Relaxed surfaces of Se5In2Y2 (P3m1)

Miller indices refer to the conventional cell with roughly a = 4.1 Å, c = 16.5 Å. A slab's termination, or an adsorbate's site, needn't be the most stable one. Unless it was free, the lattice is the bulk crystal's, which may come from another functional.

A (0001) slab (2 In, 5 Se and 2 Y atoms), relaxed in r2SCAN+rVV10 with the first 3 atoms held:
9
Lattice="4.0895 0 0 -2.0447 3.5416 0 0 0 29.3872" pbc="T T F"
In 2.045 1.181 12.712
Se 0 0 15.34
In 0 2.361 16.656
Se 2.045 1.181 7.667
Y 0 0 9.046
Se 0 2.361 10.929
Se 2.045 1.181 18.477
Y 0 0 20.38
Se 0 2.361 21.755

A (0001) slab (2 In, 5 Se and 2 Y atoms), relaxed in r2SCAN+rVV10 with the first 3 atoms held:
9
Lattice="4.0895 0 0 -2.0447 3.5416 0 0 0 29.8985" pbc="T T F"
Y 0 0 12.686
Se 0 2.361 14.047
Se 2.045 1.181 17.187
Se 0 0 7.694
In 0 2.361 8.956
Se 2.045 1.181 10.793
Y 0 0 18.566
Se 0 2.361 20.455
In 2.045 1.181 22.245

A (01-13) slab (8 In, 20 Se and 8 Y atoms), relaxed in r2SCAN+rVV10 with the first 9 atoms held:
36
Lattice="4.0895 0 0 -2.0447 20.2399 0 0 0 27.4184" pbc="T T F"
Se 0 3.763 13.365
Se 2.045 14.978 13.382
In 2.045 0.906 13.74
In 2.045 5.502 13.679
Se 0 7.651 13.74
Y 2.045 9.908 13.735
Y 0 16.787 13.654
Se 2.045 18.988 13.683
Se 0 11.686 14.026
In 2.045 1.235 7.831
Se 0 7.501 7.904
Se 0 3.612 8.01
Y 2.045 5.689 8.159
Se 0 13.311 9.833
Y 2.045 14.831 10.634
In 2.045 19.05 10.605
Se 2.045 1.593 10.668
In 0 3.288 10.722
Y 0 8.026 10.691
Se 0 17.094 10.711
Se 2.045 5.825 10.876
Se 2.045 9.803 10.965
In 0 2.966 16.442
Se 2.045 5.567 16.427
Se 0 16.971 16.482
Se 2.045 0.728 16.721
Se 2.045 9.346 16.687
Y 2.045 18.748 16.744
In 0 7.503 16.809
Y 0 11.821 16.809
Se 2.045 13.232 17.679
In 2.045 5.188 19.144
Y 2.045 0.878 19.421
Se 0 3.083 19.501
Se 0 6.924 19.488
Se 2.045 19.328 19.604
